Relaxed surfaces of BiNb3O9 (P21/m)

Miller indices refer to the conventional cell with roughly a = 5.4 Å, b = 7.6 Å, c = 8.4 Å, beta = 92.1°. A slab's termination, or an adsorbate's site, needn't be the most stable one. Unless it was free, the lattice is the bulk crystal's, which may come from another functional.

A (10-2) slab (8 Bi, 24 Nb and 72 O atoms), relaxed in r2SCAN with the first 44 atoms held:
104
Lattice="7.5325 0 0 0 13.3131 0 0 0 27.5939" pbc="T T F"
O 1.883 3.349 11.507
Bi 5.649 6.789 11.599
O 5.649 13.02 11.723
Nb 3.821 3.67 11.884
Nb 7.477 3.67 11.884
O 0.392 11.371 11.872
O 3.374 11.371 11.872
O 5.649 4.415 12.035
Nb 0 0 12.13
Nb 3.766 0 12.13
O 1.883 8.898 12.225
O 4.158 1.943 12.387
O 7.141 1.943 12.387
Nb 0.055 9.643 12.375
Nb 3.711 9.643 12.375
O 1.883 0.293 12.537
Bi 1.883 6.524 12.661
O 5.649 9.964 12.752
O 4.057 7.611 13.239
O 7.242 7.611 13.239
O 0.429 4.594 13.535
O 3.338 4.594 13.535
O 4.195 12.94 14.059
O 7.104 12.94 14.059
O 0.291 9.923 14.355
O 3.476 9.923 14.355
O 1.883 7.57 14.842
Bi 5.649 11.01 14.933
O 5.649 3.928 15.057
O 0.392 2.278 15.206
O 3.374 2.278 15.206
Nb 3.821 7.891 15.219
Nb 7.477 7.891 15.219
O 5.649 8.636 15.369
Nb 0 4.221 15.464
Nb 3.766 4.221 15.464
O 1.883 13.119 15.559
Nb 0.055 0.551 15.71
Nb 3.711 0.551 15.71
O 4.158 6.164 15.722
O 7.141 6.164 15.722
O 1.883 4.514 15.871
Bi 1.883 10.745 15.995
O 5.649 0.872 16.087
O 4.315 4.501 7.568
O 6.984 4.501 7.568
O 0.289 1.443 7.77
O 3.477 1.443 7.77
O 1.883 12.576 7.897
Bi 5.649 2.867 8.224
O 5.649 8.838 8.189
O 5.649 13.148 8.153
O 0.303 7.244 8.257
O 3.463 7.244 8.257
O 3.988 10.978 8.432
O 7.311 10.978 8.432
Nb 0.066 13.017 8.424
Nb 3.7 13.017 8.424
Nb 3.83 9.169 8.796
Nb 7.468 9.169 8.796
O 1.883 9.291 8.752
O 1.883 4.785 8.85
Nb 0.018 5.56 8.94
Nb 3.748 5.56 8.94
Bi 1.883 2.559 9.152
O 5.649 5.945 9.49
O 4.094 3.429 9.929
O 7.205 3.429 9.929
O 0.358 0.208 10.186
O 3.408 0.208 10.186
O 4.185 8.845 10.632
O 7.114 8.845 10.632
O 0.279 5.774 11.026
O 3.487 5.774 11.026
O 4.046 11.76 16.568
O 7.253 11.76 16.568
O 0.419 8.69 16.961
O 3.347 8.69 16.961
O 4.124 4.013 17.408
O 7.174 4.013 17.408
O 0.327 0.792 17.665
O 3.439 0.792 17.665
O 1.883 11.589 18.104
Bi 5.649 1.662 18.442
Nb 3.785 11.974 18.654
Nb 7.514 11.974 18.654
O 5.649 12.75 18.743
O 5.649 8.244 18.842
Nb 0.064 8.365 18.798
Nb 3.702 8.365 18.798
Nb 3.832 4.517 19.17
Nb 7.466 4.517 19.17
O 0.222 6.556 19.161
O 3.545 6.556 19.161
O 4.07 10.29 19.337
O 7.229 10.29 19.337
Bi 1.883 1.354 19.37
O 1.883 4.386 19.441
O 1.883 8.696 19.405
O 5.649 4.958 19.697
O 4.055 2.778 19.824
O 7.244 2.778 19.824
O 0.548 13.033 20.026
O 3.218 13.033 20.026

A (10-1) slab (6 Bi, 18 Nb and 54 O atoms), relaxed in r2SCAN with the first 26 atoms held:
78
Lattice="7.5325 0 0 0 9.6843 0 0 0 27.6267" pbc="T T F"
Bi 1.883 5.942 11.974
O 0.429 3.83 12.13
O 3.338 3.83 12.13
O 1.883 8.321 12.382
Nb 0.055 8.969 12.78
Nb 3.711 8.969 12.78
O 0.392 1.08 12.902
O 3.374 1.08 12.902
O 4.057 6.764 12.892
O 7.242 6.764 12.892
O 5.649 9.141 13.245
O 5.649 2.679 13.33
Nb 0 2.815 13.813
Nb 3.766 2.815 13.813
O 1.883 2.95 14.296
O 1.883 6.173 14.382
O 4.158 4.55 14.724
O 7.141 4.55 14.724
O 0.291 8.55 14.735
O 3.476 8.55 14.735
Nb 3.821 6.344 14.847
Nb 7.477 6.344 14.847
O 5.649 6.993 15.244
O 4.195 1.8 15.496
O 7.104 1.8 15.496
Bi 5.649 9.371 15.652
O 1.883 5.611 7.539
Bi 1.883 2.717 7.559
O 0.471 1.059 7.707
O 3.295 1.059 7.707
O 5.649 6.018 8.023
O 0.247 7.798 8.229
O 3.519 7.798 8.229
Nb 0.075 5.937 8.299
Nb 3.692 5.937 8.299
O 3.891 3.893 8.361
O 7.408 3.893 8.361
O 5.649 9.434 8.786
Nb 0.033 9.59 9.055
Nb 3.733 9.59 9.055
O 1.883 3.115 9.74
O 1.883 9.52 9.711
O 0.312 5.771 10.121
O 3.455 5.771 10.121
O 4.155 1.595 10.231
O 7.144 1.595 10.231
Nb 3.863 3.358 10.268
Nb 7.436 3.358 10.268
O 5.649 4.054 10.54
O 4.24 8.56 10.986
O 7.058 8.56 10.986
Bi 5.649 6.789 11.209
Bi 1.883 8.525 16.417
O 0.474 6.753 16.641
O 3.292 6.753 16.641
O 1.883 1.575 17.086
Nb 0.097 2.271 17.359
Nb 3.669 2.271 17.359
O 0.389 4.034 17.396
O 3.377 4.034 17.396
O 4.078 9.543 17.506
O 7.221 9.543 17.506
O 5.649 2.514 17.887
O 5.649 5.794 17.916
Nb 3.8 5.724 18.572
Nb 7.499 5.724 18.572
O 1.883 5.879 18.84
O 0.125 1.736 19.266
O 3.641 1.736 19.266
Nb 3.841 9.377 19.328
Nb 7.458 9.377 19.328
O 4.014 7.516 19.398
O 7.285 7.516 19.398
O 1.883 9.296 19.603
O 4.238 4.571 19.919
O 7.061 4.571 19.919
O 5.649 0.018 20.087
Bi 5.649 2.912 20.068

A (20-3) slab (12 Bi, 36 Nb and 108 O atoms), relaxed in r2SCAN with the first 52 atoms held:
156
Lattice="7.5325 0 0 0 22.6521 0 0 0 25.6911" pbc="T T F"
O 1.883 8.787 11.31
O 0.392 11.285 11.325
O 3.374 11.285 11.325
Bi 1.883 6.375 11.391
O 5.649 12.938 11.42
Nb 0.055 9.502 11.568
Nb 3.711 9.502 11.568
O 0.291 18.971 11.608
O 3.476 18.971 11.608
O 1.883 16.572 11.743
O 4.195 21.999 11.759
O 7.104 21.999 11.759
Nb 0 13.168 11.866
Nb 3.766 13.168 11.866
O 0.429 4.338 11.972
O 3.338 4.338 11.972
O 5.649 9.764 11.989
O 4.057 7.365 12.124
O 7.242 7.365 12.124
Nb 3.821 16.834 12.163
Nb 7.477 16.834 12.163
O 1.883 13.398 12.311
Bi 5.649 19.961 12.34
O 4.158 15.052 12.407
O 7.141 15.052 12.407
O 5.649 17.549 12.422
O 0.392 1.801 13.284
O 3.374 1.801 13.284
O 1.883 21.955 13.27
O 5.649 3.454 13.38
Bi 1.883 19.543 13.351
Nb 0.055 0.018 13.528
Nb 3.711 0.018 13.528
O 0.291 9.487 13.568
O 3.476 9.487 13.568
O 1.883 7.088 13.703
O 4.195 12.515 13.719
O 7.104 12.515 13.719
Nb 0 3.684 13.826
Nb 3.766 3.684 13.826
O 5.649 0.28 13.948
O 0.429 17.506 13.932
O 3.338 17.506 13.932
Nb 3.821 7.35 14.123
Nb 7.477 7.35 14.123
O 4.057 20.533 14.083
O 7.242 20.533 14.083
O 1.883 3.914 14.271
Bi 5.649 10.477 14.3
O 4.158 5.568 14.367
O 7.141 5.568 14.367
O 5.649 8.065 14.381
O 1.883 5.221 7.128
O 0.269 7.493 7.096
O 3.497 7.493 7.096
O 3.976 14.599 7.392
O 7.322 14.599 7.392
O 5.649 5.797 7.536
O 5.649 8.97 7.461
O 3.86 11.071 7.499
O 7.439 11.071 7.499
Bi 1.883 2.294 7.697
Nb 0.085 5.756 7.74
Nb 3.682 5.756 7.74
Nb 3.807 9.315 7.938
Nb 7.492 9.315 7.938
O 1.883 12.78 7.995
O 4.282 18.107 7.995
O 7.016 18.107 7.995
O 0.443 0.876 8.243
O 3.323 0.876 8.243
O 1.883 9.267 8.231
O 3.942 3.8 8.292
O 7.357 3.8 8.292
Nb 3.778 13.067 8.256
Nb 7.521 13.067 8.256
Bi 5.649 16.438 8.369
O 5.649 12.701 8.644
O 0.366 20.75 9.167
O 3.401 20.75 9.167
O 1.883 18.229 9.372
Nb 0.015 18.969 9.543
Nb 3.751 18.969 9.543
O 5.649 22.399 9.489
O 0.3 6.071 9.574
O 3.466 6.071 9.574
Bi 1.883 16.01 9.56
O 1.883 3.272 9.778
O 4.215 8.942 9.794
O 7.083 8.942 9.794
Nb 0.027 22.564 9.798
Nb 3.739 22.564 9.798
O 0.361 13.76 10.031
O 3.406 13.76 10.031
O 5.649 19.247 10.069
Nb 3.847 3.565 10.219
Nb 7.452 3.565 10.219
O 4.021 16.746 10.15
O 7.278 16.746 10.15
O 1.883 0.106 10.404
O 5.649 4.508 10.468
Bi 5.649 6.744 10.515
O 4.225 1.887 10.557
O 7.074 1.887 10.557
O 0.458 14.965 15.134
O 3.308 14.965 15.134
Bi 1.883 10.108 15.176
O 1.883 12.344 15.224
O 5.649 16.746 15.287
O 0.255 0.106 15.541
O 3.512 0.106 15.541
Nb 0.08 13.287 15.472
Nb 3.686 13.287 15.472
O 1.883 20.258 15.622
O 4.127 3.092 15.66
O 7.172 3.092 15.66
O 0.449 7.911 15.897
O 3.317 7.911 15.897
O 5.649 13.58 15.913
Nb 3.793 16.94 15.893
Nb 7.506 16.94 15.893
Bi 5.649 0.842 16.132
O 4.066 10.781 16.117
O 7.232 10.781 16.117
Nb 3.781 20.535 16.148
Nb 7.518 20.535 16.148
O 1.883 17.105 16.203
O 5.649 21.276 16.319
O 4.132 18.755 16.524
O 7.167 18.755 16.524
O 1.883 4.151 17.047
Bi 1.883 0.414 17.322
Nb 0.011 3.785 17.435
Nb 3.755 3.785 17.435
O 0.175 13.052 17.4
O 3.591 13.052 17.4
O 4.209 15.977 17.448
O 7.09 15.977 17.448
O 5.649 7.585 17.46
O 5.649 4.072 17.696
O 0.516 21.397 17.696
O 3.25 21.397 17.696
Nb 0.041 7.537 17.753
Nb 3.725 7.537 17.753
Nb 3.851 11.096 17.951
Nb 7.448 11.096 17.951
Bi 5.649 14.558 17.994
O 0.094 5.781 18.192
O 3.673 5.781 18.192
O 1.883 7.882 18.23
O 1.883 11.056 18.155
O 0.21 2.254 18.299
O 3.556 2.254 18.299
O 4.035 9.359 18.595
O 7.264 9.359 18.595
O 5.649 11.631 18.563

A (021) slab (6 Bi, 18 Nb and 54 O atoms), relaxed in r2SCAN with the first 30 atoms held:
78
Lattice="5.3793 0 0 0.6242 18.1433 0 0 0 25.3564" pbc="T T F"
O 4.099 8.071 10.816
O 0.483 4.034 10.908
O 5.209 12.856 11.022
O 1.593 8.819 11.114
O 4.411 17.384 11.345
Nb 2.652 6.913 11.604
O 1.215 15.173 11.563
Nb 2.964 16.03 11.704
O 3.695 5.44 11.906
O 2.242 1.576 12.03
O 3.718 10.423 12.132
O 0.903 6.457 12.343
Bi 0.069 0.609 12.471
O 4.007 14.837 12.619
Nb 5.379 4.691 12.678
O 1.996 12.688 12.738
Nb 5.691 13.763 12.678
Bi 5.31 8.773 12.885
O 4.476 2.925 13.013
O 2.286 17.102 13.224
O 3.138 7.806 13.327
O 1.684 3.942 13.451
Nb 3.04 11.495 13.653
Nb 2.727 2.469 13.753
O 4.788 12.352 13.793
O 1.593 10.142 14.011
O 3.787 0.562 14.243
O 0.795 14.669 14.334
O 4.897 5.348 14.448
O 1.281 1.311 14.54
O 2.849 6.104 6.929
O 2.816 15.104 6.963
O 1.644 12.416 7.814
O 0.835 4.249 8.025
Nb 2.429 5.181 8.308
O 4.266 12.824 8.253
Nb 2.736 14.021 8.281
O 2.443 9.252 8.695
O 3.963 17.945 8.693
O 3.731 3.864 8.755
O 1.442 1.88 9.123
Bi 0.577 8.388 9.195
Nb 5.77 12.36 9.219
O 1.01 14.305 9.197
Nb 5.361 3.106 9.405
O 4.976 10.408 9.471
Bi 5.458 16.327 9.526
O 2.04 6.425 9.747
O 3.522 15.257 9.857
Nb 2.647 0.743 10.042
Nb 3.155 10.09 10.22
O 2.142 11.57 10.189
O 4.387 1.73 10.321
O 1.874 17.617 10.612
O 4.13 9.908 14.744
O 0.992 7.652 15.035
Nb 2.849 17.435 15.137
O 3.861 15.955 15.168
Nb 2.733 8.638 15.315
O 2.481 12.269 15.5
O 3.339 2.956 15.609
Bi 0.546 11.198 15.83
O 1.028 17.117 15.885
Nb 5.398 6.276 15.951
Nb 5.613 15.165 16.137
Bi 4.802 0.994 16.161
O 3.938 7.502 16.234
O 4.994 13.22 16.16
O 1.648 5.518 16.601
O 2.936 0.13 16.661
O 2.04 9.58 16.663
Nb 2.95 4.201 17.049
Nb 3.267 13.504 17.076
O 1.738 14.701 17.104
O 4.544 5.133 17.331
O 4.36 15.109 17.543
O 2.531 3.278 18.427
O 3.187 12.421 18.393
